Relaxed structures: Pm-3m HoRh(100) on F-43m AlSb(110)

12 cells of HoRh(100) on 5 of AlSb(110), with [01-3] along [1-11]; the film is strained by +2.1% and −3.7% in the plane and +0.9% along its normal. The learned potential PET-MAD placed the film on the substrate, for up to three pairs of terminations. DFT then relaxed up to 6 Å on each side of the interface, with the rest of the substrate held and the rest of the film rigid, and the same atoms of each slab alone.

The strained slab of Pm-3m HoRh(100) alone (48 Ho and 48 Rh atoms), relaxed in r2SCAN+rVV10:
96
Lattice="-8.7189 6.1652 0 -4.3594 -12.3304 0 0 0 25.6" pbc="T T F"
Rh -6.649 -8.73 7.112
Rh -9.919 -7.703 7.112
Rh -5.56 -5.648 7.112
Rh -8.829 -4.62 7.112
Rh -12.099 -3.592 7.112
Rh -4.47 -2.565 7.112
Rh -7.739 -1.537 7.112
Rh -11.009 -0.51 7.112
Rh -3.38 0.518 7.112
Rh -6.649 1.545 7.112
Rh -9.919 2.573 7.112
Rh -8.829 5.655 7.112
Ho -5.559 -10.785 8.418
Ho -4.47 -7.703 8.418
Ho -7.739 -6.675 8.418
Ho -11.009 -5.647 8.418
Ho -3.38 -4.62 8.418
Ho -6.649 -3.592 8.418
Ho -9.919 -2.565 8.418
Ho -2.29 -1.537 8.418
Ho -5.559 -0.51 8.418
Ho -8.829 0.518 8.418
Ho -4.47 2.573 8.418
Ho -7.739 3.6 8.418
Rh -6.649 -8.729 10.168
Rh -9.918 -7.702 10.168
Rh -5.559 -5.647 10.168
Rh -8.829 -4.619 10.168
Rh -12.098 -3.592 10.168
Rh -4.469 -2.564 10.168
Rh -7.739 -1.537 10.168
Rh -11.008 -0.509 10.168
Rh -3.379 0.518 10.168
Rh -6.649 1.546 10.168
Rh -9.918 2.573 10.168
Rh -8.829 5.656 10.168
Ho -5.558 -10.784 11.796
Ho -4.469 -7.701 11.796
Ho -7.738 -6.674 11.796
Ho -11.008 -5.646 11.796
Ho -3.379 -4.619 11.796
Ho -6.648 -3.591 11.796
Ho -9.918 -2.564 11.796
Ho -2.289 -1.536 11.796
Ho -5.558 -0.509 11.796
Ho -8.828 0.519 11.796
Ho -4.469 2.574 11.796
Ho -7.738 3.602 11.796
Rh -6.648 -8.729 13.498
Rh -9.918 -7.701 13.498
Rh -5.558 -5.646 13.498
Rh -8.828 -4.619 13.498
Rh -12.098 -3.591 13.498
Rh -4.469 -2.564 13.498
Rh -7.738 -1.536 13.498
Rh -11.008 -0.509 13.498
Rh -3.379 0.519 13.498
Rh -6.648 1.547 13.498
Rh -9.918 2.574 13.498
Rh -8.828 5.657 13.498
Ho -5.554 -10.783 15.219
Ho -4.464 -7.701 15.219
Ho -7.734 -6.673 15.219
Ho -11.003 -5.645 15.219
Ho -3.374 -4.618 15.219
Ho -6.644 -3.59 15.219
Ho -9.914 -2.563 15.219
Ho -2.284 -1.535 15.219
Ho -5.554 -0.508 15.219
Ho -8.824 0.52 15.219
Ho -4.464 2.575 15.219
Ho -7.734 3.602 15.219
Rh -6.65 -8.733 17.023
Rh -9.92 -7.705 17.023
Rh -5.56 -5.65 17.023
Rh -8.83 -4.623 17.023
Rh -12.1 -3.595 17.023
Rh -4.47 -2.568 17.023
Rh -7.74 -1.54 17.023
Rh -11.01 -0.513 17.023
Rh -3.381 0.515 17.023
Rh -6.65 1.543 17.023
Rh -9.92 2.57 17.023
Rh -8.83 5.653 17.023
Ho -5.557 -10.788 18.624
Ho -4.467 -7.705 18.624
Ho -7.737 -6.678 18.624
Ho -11.006 -5.65 18.624
Ho -3.377 -4.623 18.624
Ho -6.647 -3.595 18.624
Ho -9.916 -2.568 18.624
Ho -2.287 -1.54 18.624
Ho -5.557 -0.513 18.624
Ho -8.826 0.515 18.624
Ho -4.467 2.57 18.624
Ho -7.737 3.597 18.624

The interface (55 Al, 48 Ho, 48 Rh and 55 Sb atoms), relaxed in r2SCAN+rVV10:
206
Lattice="-8.7189 6.1652 0 -4.3594 -12.3304 0 0 0 50.4" pbc="T T F"
Sb -6.543 -10.596 7.048
Sb -10.903 -4.431 7.048
Sb -6.543 -4.431 7.048
Sb -2.184 -4.431 7.048
Sb -6.543 1.735 7.048
Al -4.366 -11.844 7.859
Al -8.726 -5.679 7.859
Al -4.366 -5.679 7.859
Al -8.726 0.486 7.859
Al -4.366 0.486 7.859
Al -6.537 -9.275 9.376
Al -10.896 -3.109 9.376
Al -6.537 -3.109 9.376
Al -2.177 -3.109 9.376
Al -6.537 3.056 9.376
Sb -8.717 -7.724 9.515
Sb -4.357 -7.724 9.515
Sb -8.717 -1.559 9.515
Sb -4.357 -1.559 9.515
Sb -8.717 4.606 9.515
Sb -6.538 -10.76 11.629
Sb -10.897 -4.595 11.629
Sb -6.538 -4.595 11.629
Sb -2.178 -4.595 11.629
Sb -6.538 1.571 11.629
Al -4.36 -12.31 11.674
Al -8.72 -6.145 11.674
Al -4.36 -6.145 11.674
Al -8.72 0.02 11.674
Al -4.36 0.02 11.674
Al -6.539 -9.248 13.832
Sb -8.719 -7.707 13.832
Sb -4.359 -7.707 13.832
Al -10.899 -3.083 13.832
Al -6.539 -3.083 13.832
Al -2.18 -3.083 13.832
Sb -8.719 -1.541 13.832
Sb -4.359 -1.541 13.832
Al -6.539 3.083 13.832
Sb -8.719 4.624 13.832
Al -8.719 -6.165 16.011
Al -4.359 -6.165 16.011
Sb -10.899 -4.624 16.011
Sb -6.539 -4.624 16.011
Sb -2.18 -4.624 16.011
Al -8.719 0 16.011
Al -4.359 0 16.011
Al 0 0 16.011
Sb -6.539 1.541 16.011
Sb -2.18 1.541 16.011
Al -6.539 -9.248 18.191
Sb -8.719 -7.707 18.191
Sb -4.359 -7.707 18.191
Al -10.899 -3.083 18.191
Al -6.539 -3.083 18.191
Al -2.18 -3.083 18.191
Sb -8.719 -1.541 18.191
Sb -4.359 -1.541 18.191
Al -6.539 3.083 18.191
Sb -8.719 4.624 18.191
Al -8.719 -6.165 20.371
Al -4.359 -6.165 20.371
Sb -10.899 -4.624 20.371
Sb -6.539 -4.624 20.371
Sb -2.18 -4.624 20.371
Al -8.719 0 20.371
Al -4.359 0 20.371
Al 0 0 20.371
Sb -6.539 1.541 20.371
Sb -2.18 1.541 20.371
Al -6.539 -9.248 22.55
Sb -8.719 -7.707 22.55
Sb -4.359 -7.707 22.55
Al -10.899 -3.083 22.55
Al -6.539 -3.083 22.55
Al -2.18 -3.083 22.55
Sb -8.719 -1.541 22.55
Sb -4.359 -1.541 22.55
Al -6.539 3.083 22.55
Sb -8.719 4.624 22.55
Al -4.351 -6.08 24.645
Al -8.718 -6.162 24.708
Sb -10.914 -4.67 24.678
Sb -6.552 -4.615 24.725
Al -8.674 0.031 24.702
Al -4.385 -0.035 24.746
Sb -2.22 1.505 24.706
Sb -2.139 -4.591 24.773
Al -0.038 -0.038 24.772
Sb -6.523 1.584 24.765
Sb -4.416 -7.762 26.664
Al -10.864 -2.957 26.686
Al -6.625 -9.241 26.831
Sb -8.607 -1.542 26.849
Sb -8.764 -7.625 26.926
Sb -4.35 -1.614 26.914
Al -6.584 3.166 26.934
Al -6.497 -3.198 26.98
Al -2.144 -3.163 27.056
Sb -8.764 4.718 27.062
Sb -10.926 -4.174 28.986
Sb -6.743 -10.635 29.101
Al -4.325 -6.734 29.052
Al -8.941 -6.199 29.202
Sb -2.199 -4.895 29.203
Sb -6.399 -4.678 29.248
Al -8.472 -0.285 29.199
Al -4.405 -0.221 29.177
Sb -6.568 1.797 29.238
Al -4.323 -12.147 29.288
Ho -5.225 -9.396 31.527
Ho -10.294 -1.64 31.454
Ho -8.699 -8.697 31.555
Ho -3.442 -3.208 31.64
Ho -6.889 -2.39 31.61
Ho -2.159 -0.157 31.652
Ho -8.953 1.415 31.704
Ho -7.756 4.463 31.696
Ho -10.964 -4.871 31.831
Ho -4.527 -6.251 31.896
Ho -7.742 -5.563 31.875
Ho -5.551 0.572 31.876
Rh -4.479 -11.695 33.348
Rh -6.63 -7.643 33.305
Rh -8.907 -3.465 33.287
Rh -1.238 -2.467 33.252
Rh -3.384 1.649 33.345
Rh -3.373 -8.635 33.373
Rh -9.932 -6.755 33.421
Rh -2.303 -5.561 33.352
Rh -5.589 -4.356 33.436
Rh -4.517 -1.438 33.438
Rh -7.756 -0.417 33.402
Rh -6.651 2.63 33.424
Ho -5.559 -9.662 35.04
Ho -9.953 -1.451 35.031
Ho -8.826 -8.665 35.069
Ho -4.491 -6.566 35.146
Ho -7.762 -5.558 35.136
Ho -11.025 -4.552 35.126
Ho -3.388 -3.484 35.073
Ho -6.699 -2.453 35.089
Ho -2.305 -0.403 35.068
Ho -8.85 1.629 35.087
Ho -7.772 4.702 35.085
Ho -5.573 0.608 35.153
Rh -4.488 -11.722 36.785
Rh -3.398 -8.639 36.785
Rh -6.668 -7.611 36.785
Rh -9.937 -6.584 36.785
Rh -2.308 -5.556 36.785
Rh -5.578 -4.529 36.785
Rh -8.848 -3.501 36.785
Rh -1.219 -2.474 36.785
Rh -4.488 -1.446 36.785
Rh -7.758 -0.419 36.785
Rh -3.398 1.636 36.785
Rh -6.668 2.664 36.785
Ho -5.578 -9.667 38.487
Ho -8.848 -8.639 38.487
Ho -4.488 -6.584 38.487
Ho -7.758 -5.556 38.487
Ho -11.027 -4.529 38.487
Ho -3.398 -3.501 38.487
Ho -6.668 -2.474 38.487
Ho -9.938 -1.446 38.487
Ho -2.308 -0.419 38.487
Ho -5.578 0.609 38.487
Ho -8.848 1.636 38.487
Ho -7.758 4.719 38.487
Rh -4.491 -11.724 40.14
Rh -3.401 -8.641 40.14
Rh -6.67 -7.614 40.14
Rh -9.94 -6.586 40.14
Rh -2.311 -5.559 40.14
Rh -5.58 -4.531 40.14
Rh -8.85 -3.503 40.14
Rh -1.221 -2.476 40.14
Rh -4.491 -1.448 40.14
Rh -7.76 -0.421 40.14
Rh -3.401 1.634 40.14
Rh -6.67 2.662 40.14
Ho -5.582 -9.674 41.936
Ho -8.851 -8.646 41.936
Ho -4.492 -6.591 41.936
Ho -7.762 -5.563 41.936
Ho -11.031 -4.536 41.936
Ho -3.402 -3.508 41.936
Ho -6.672 -2.481 41.936
Ho -9.941 -1.453 41.936
Ho -2.312 -0.426 41.936
Ho -5.582 0.602 41.936
Ho -8.851 1.629 41.936
Ho -7.762 4.712 41.936
Rh -4.493 -11.729 43.3
Rh -3.403 -8.646 43.3
Rh -6.673 -7.619 43.3
Rh -9.942 -6.591 43.3
Rh -2.313 -5.564 43.3
Rh -5.583 -4.536 43.3
Rh -8.852 -3.508 43.3
Rh -1.223 -2.481 43.3
Rh -4.493 -1.453 43.3
Rh -7.762 -0.426 43.3
Rh -3.403 1.629 43.3
Rh -6.673 2.657 43.3

The strained slab of Pm-3m HoRh(100) alone (48 Ho and 48 Rh atoms), relaxed in r2SCAN+rVV10:
96
Lattice="-8.7189 6.1652 0 -4.3594 -12.3304 0 0 0 25.6" pbc="T T F"
Ho -5.58 -9.658 7.111
Ho -8.849 -8.631 7.111
Ho -4.489 -6.575 7.11
Ho -7.759 -5.549 7.11
Ho -11.029 -4.521 7.11
Ho -3.4 -3.492 7.11
Ho -6.67 -2.466 7.111
Ho -9.939 -1.439 7.111
Ho -2.309 -0.41 7.11
Ho -5.58 0.617 7.11
Ho -8.85 1.644 7.11
Ho -7.759 4.726 7.111
Rh -4.49 -11.714 8.618
Rh -3.401 -8.631 8.618
Rh -6.67 -7.604 8.619
Rh -9.94 -6.576 8.618
Rh -2.311 -5.549 8.618
Rh -5.58 -4.521 8.618
Rh -8.85 -3.494 8.618
Rh -1.221 -2.466 8.618
Rh -4.49 -1.438 8.618
Rh -7.76 -0.411 8.618
Rh -3.401 1.644 8.619
Rh -6.67 2.671 8.618
Ho -5.58 -9.659 10.444
Ho -8.85 -8.631 10.444
Ho -4.49 -6.576 10.443
Ho -7.76 -5.549 10.444
Ho -11.03 -4.521 10.443
Ho -3.401 -3.494 10.444
Ho -6.67 -2.466 10.444
Ho -9.94 -1.438 10.444
Ho -2.311 -0.411 10.444
Ho -5.58 0.617 10.443
Ho -8.85 1.644 10.444
Ho -7.76 4.727 10.444
Rh -4.491 -11.714 12.102
Rh -3.401 -8.631 12.102
Rh -6.671 -7.604 12.102
Rh -9.94 -6.576 12.102
Rh -2.311 -5.549 12.102
Rh -5.581 -4.521 12.102
Rh -8.85 -3.493 12.102
Rh -1.221 -2.466 12.102
Rh -4.491 -1.438 12.102
Rh -7.761 -0.411 12.102
Rh -3.401 1.644 12.102
Rh -6.671 2.672 12.102
Ho -5.581 -9.659 13.805
Ho -8.85 -8.631 13.805
Ho -4.491 -6.576 13.805
Ho -7.761 -5.549 13.805
Ho -11.03 -4.521 13.805
Ho -3.401 -3.493 13.805
Ho -6.671 -2.466 13.805
Ho -9.94 -1.438 13.805
Ho -2.311 -0.411 13.805
Ho -5.581 0.617 13.805
Ho -8.85 1.644 13.805
Ho -7.761 4.727 13.805
Rh -4.493 -11.716 15.459
Rh -3.404 -8.633 15.459
Rh -6.673 -7.606 15.459
Rh -9.943 -6.578 15.459
Rh -2.314 -5.551 15.459
Rh -5.583 -4.523 15.459
Rh -8.853 -3.496 15.459
Rh -1.224 -2.468 15.459
Rh -4.493 -1.44 15.459
Rh -7.763 -0.413 15.459
Rh -3.404 1.642 15.459
Rh -6.673 2.67 15.459
Ho -5.585 -9.666 17.254
Ho -8.854 -8.638 17.254
Ho -4.495 -6.583 17.254
Ho -7.764 -5.556 17.254
Ho -11.034 -4.528 17.254
Ho -3.405 -3.501 17.254
Ho -6.675 -2.473 17.254
Ho -9.944 -1.445 17.254
Ho -2.315 -0.418 17.254
Ho -5.585 0.61 17.254
Ho -8.854 1.637 17.254
Ho -7.764 4.72 17.254
Rh -4.495 -11.721 18.618
Rh -3.406 -8.638 18.618
Rh -6.675 -7.611 18.618
Rh -9.945 -6.583 18.618
Rh -2.316 -5.556 18.618
Rh -5.585 -4.528 18.618
Rh -8.855 -3.501 18.618
Rh -1.226 -2.473 18.618
Rh -4.495 -1.446 18.618
Rh -7.765 -0.418 18.618
Rh -3.406 1.637 18.618
Rh -6.675 2.665 18.618
